Relaxed structures: Fm-3m Al(100) on P21/c As2S3(010)

12 cells of Al(100) on 2 of As2S3(010), with [011] along [100]; the film is strained by +2.1% and +0.8% in the plane and −1.4% along its normal. The learned potential PET-MAD placed the film on the substrate, for up to three pairs of terminations. DFT then relaxed up to 6 Å on each side of the interface, with the rest of the substrate held and the rest of the film rigid, and the same atoms of each slab alone.

The interface (Al72As32S48), relaxed in r2SCAN+rVV10:
152
Lattice="8.5155 0 0 -0.0884 11.4716 0 0 0 43.2" pbc="T T F"
S 0.107 9.723 6.798
S 4.365 9.723 6.798
S 0.158 4.653 6.893
S 4.416 4.653 6.893
As 1.598 11.314 7.474
As 5.856 11.314 7.474
As 1.663 3.079 7.574
As 5.921 3.079 7.574
S 2.47 7.175 7.798
S 6.727 7.175 7.798
S 0.378 1.438 8.52
S 4.636 1.438 8.52
As 3.77 5.612 8.835
As 8.028 5.612 8.835
As 3.75 8.818 8.776
As 8.007 8.818 8.776
S 2.23 10.385 9.423
S 6.487 10.385 9.423
S 2.284 4.006 9.548
S 6.541 4.006 9.548
S 2.025 7.484 11.605
S 6.282 7.484 11.605
S 2.08 1.14 11.785
S 6.338 1.14 11.785
As 0.55 5.888 12.335
As 4.808 5.888 12.335
As 0.57 2.692 12.459
As 4.828 2.692 12.459
S 3.926 10.07 12.603
S 8.184 10.07 12.603
S 1.842 4.334 13.438
S 6.099 4.334 13.438
As 2.655 8.428 13.582
As 6.912 8.428 13.582
As 2.724 0.152 13.706
As 6.981 0.152 13.706
S 4.164 6.875 14.256
S 8.422 6.875 14.256
S 4.198 1.748 14.436
S 8.455 1.748 14.436
S -0.028 9.724 16.41
S 4.229 9.724 16.41
S 0.005 4.596 16.59
S 4.263 4.596 16.59
As 1.446 11.32 17.14
As 5.704 11.32 17.14
As 1.515 3.043 17.264
As 5.772 3.043 17.264
S 2.328 7.137 17.407
S 6.585 7.137 17.407
S 0.243 1.402 18.243
S 4.501 1.402 18.243
As 3.599 8.779 18.387
As 7.857 8.779 18.387
As 3.619 5.584 18.51
As 7.877 5.584 18.51
S 2.09 10.332 19.061
S 6.347 10.332 19.061
S 2.145 3.988 19.241
S 6.403 3.988 19.241
S 5.929 7.222 21.157
S 7.881 1.174 21.334
S 2.518 7.098 21.281
As 5.67 1.637 21.661
S 2.391 1.419 21.79
S 0.431 9.746 22.02
As 0.645 2.783 22.059
As 4.455 6.398 22.333
As 0.729 7.616 22.597
S 3.694 9.936 22.62
As 5.746 10.795 22.674
S 5.83 3.459 22.945
As 1.88 11.126 23.243
S 0.344 2.232 24.791
S 3.881 1.53 25.046
Al 6.76 3.236 24.989
S 2.768 4.815 24.971
S 7.913 5.381 24.965
As 6.733 10.859 25.023
As 1.442 8.211 25.059
S 5.031 7.398 25.179
Al 4.342 3.58 26.135
Al 1.01 4.007 26.173
Al 6.002 5.67 26.329
Al 3.079 6.679 26.36
Al 5.478 9.303 26.52
Al 5.616 0.996 26.566
Al 8.425 9.594 26.599
Al 8.483 0.889 26.683
Al 2.77 9.649 26.746
Al 2.728 0.866 26.839
Al 0.112 6.78 26.757
Al 7.091 2.485 28.401
Al 1.395 2.513 28.5
Al 1.478 5.338 28.538
Al 4.279 5.293 28.488
Al 7.022 8.17 28.5
Al 4.247 2.449 28.603
Al 7.157 5.275 28.647
Al 4.219 8.136 28.618
Al 7.002 11.01 28.614
Al 4.253 11.052 28.607
Al 1.43 8.202 28.668
Al 1.302 10.96 28.662
Al 0.019 1.024 30.514
Al 2.856 0.981 30.533
Al 5.723 1.038 30.533
Al 0.023 3.851 30.548
Al 2.848 3.862 30.54
Al 5.688 3.872 30.544
Al 5.664 6.718 30.534
Al -0.018 6.732 30.567
Al 2.846 6.734 30.577
Al -0.063 9.589 30.575
Al 2.822 9.613 30.585
Al 5.636 9.588 30.562
Al 1.44 2.436 32.564
Al 4.278 2.436 32.564
Al 7.117 2.436 32.564
Al 1.418 5.304 32.564
Al 4.256 5.304 32.564
Al 7.095 5.304 32.564
Al 1.395 8.172 32.564
Al 4.234 8.172 32.564
Al 7.072 8.172 32.564
Al 1.373 11.04 32.564
Al 4.212 11.04 32.564
Al 7.05 11.04 32.564
Al 0.029 1.002 34.554
Al 2.868 1.002 34.554
Al 5.706 1.002 34.554
Al 0.007 3.87 34.554
Al 2.845 3.87 34.554
Al 5.684 3.87 34.554
Al -0.015 6.737 34.554
Al 2.823 6.737 34.554
Al 5.662 6.737 34.554
Al -0.037 9.605 34.554
Al 2.801 9.605 34.554
Al 5.64 9.605 34.554
Al 1.437 2.433 36.561
Al 4.275 2.433 36.561
Al 7.114 2.433 36.561
Al 1.415 5.301 36.561
Al 4.253 5.301 36.561
Al 7.091 5.301 36.561
Al 1.392 8.169 36.561
Al 4.231 8.169 36.561
Al 7.069 8.169 36.561
Al 1.37 11.037 36.561
Al 4.209 11.037 36.561
Al 7.047 11.037 36.561

The strained slab of Fm-3m Al(100) alone (Al72), relaxed in r2SCAN+rVV10:
72
Lattice="8.5155 0 0 -0.0884 11.4716 0 0 0 23.04" pbc="T T F"
Al 0.322 0.991 6.498
Al 3.161 0.991 6.498
Al 5.999 0.991 6.498
Al 0.3 3.859 6.498
Al 3.139 3.859 6.498
Al 5.977 3.859 6.498
Al 0.278 6.727 6.498
Al 3.117 6.727 6.498
Al 5.955 6.727 6.498
Al 0.256 9.595 6.498
Al 3.095 9.595 6.498
Al 5.933 9.595 6.498
Al 1.731 2.425 8.482
Al 4.569 2.425 8.482
Al 7.408 2.425 8.482
Al 1.709 5.293 8.482
Al 4.547 5.293 8.482
Al 7.386 5.293 8.482
Al 1.686 8.161 8.482
Al 4.525 8.161 8.482
Al 7.364 8.161 8.482
Al 1.664 11.029 8.482
Al 4.503 11.029 8.482
Al 7.341 11.029 8.482
Al 0.323 0.991 10.482
Al 3.161 0.991 10.482
Al 6 0.991 10.482
Al 0.301 3.859 10.482
Al 3.139 3.859 10.482
Al 5.978 3.859 10.482
Al 0.278 6.727 10.482
Al 3.117 6.727 10.482
Al 5.956 6.727 10.482
Al 0.256 9.595 10.482
Al 3.095 9.595 10.482
Al 5.933 9.595 10.482
Al 1.731 2.426 12.519
Al 4.57 2.426 12.519
Al 7.409 2.426 12.519
Al 1.709 5.294 12.519
Al 4.548 5.294 12.519
Al 7.386 5.294 12.519
Al 1.687 8.162 12.519
Al 4.526 8.162 12.519
Al 7.364 8.162 12.519
Al 1.665 11.029 12.519
Al 4.504 11.029 12.519
Al 7.342 11.029 12.519
Al 0.321 0.991 14.509
Al 3.159 0.991 14.509
Al 5.998 0.991 14.509
Al 0.299 3.859 14.509
Al 3.137 3.859 14.509
Al 5.976 3.859 14.509
Al 0.277 6.727 14.509
Al 3.115 6.727 14.509
Al 5.954 6.727 14.509
Al 0.255 9.595 14.509
Al 3.093 9.595 14.509
Al 5.932 9.595 14.509
Al 1.728 2.423 16.516
Al 4.567 2.423 16.516
Al 7.405 2.423 16.516
Al 1.706 5.291 16.516
Al 4.545 5.291 16.516
Al 7.383 5.291 16.516
Al 1.684 8.159 16.516
Al 4.523 8.159 16.516
Al 7.361 8.159 16.516
Al 1.662 11.027 16.516
Al 4.501 11.027 16.516
Al 7.339 11.027 16.516
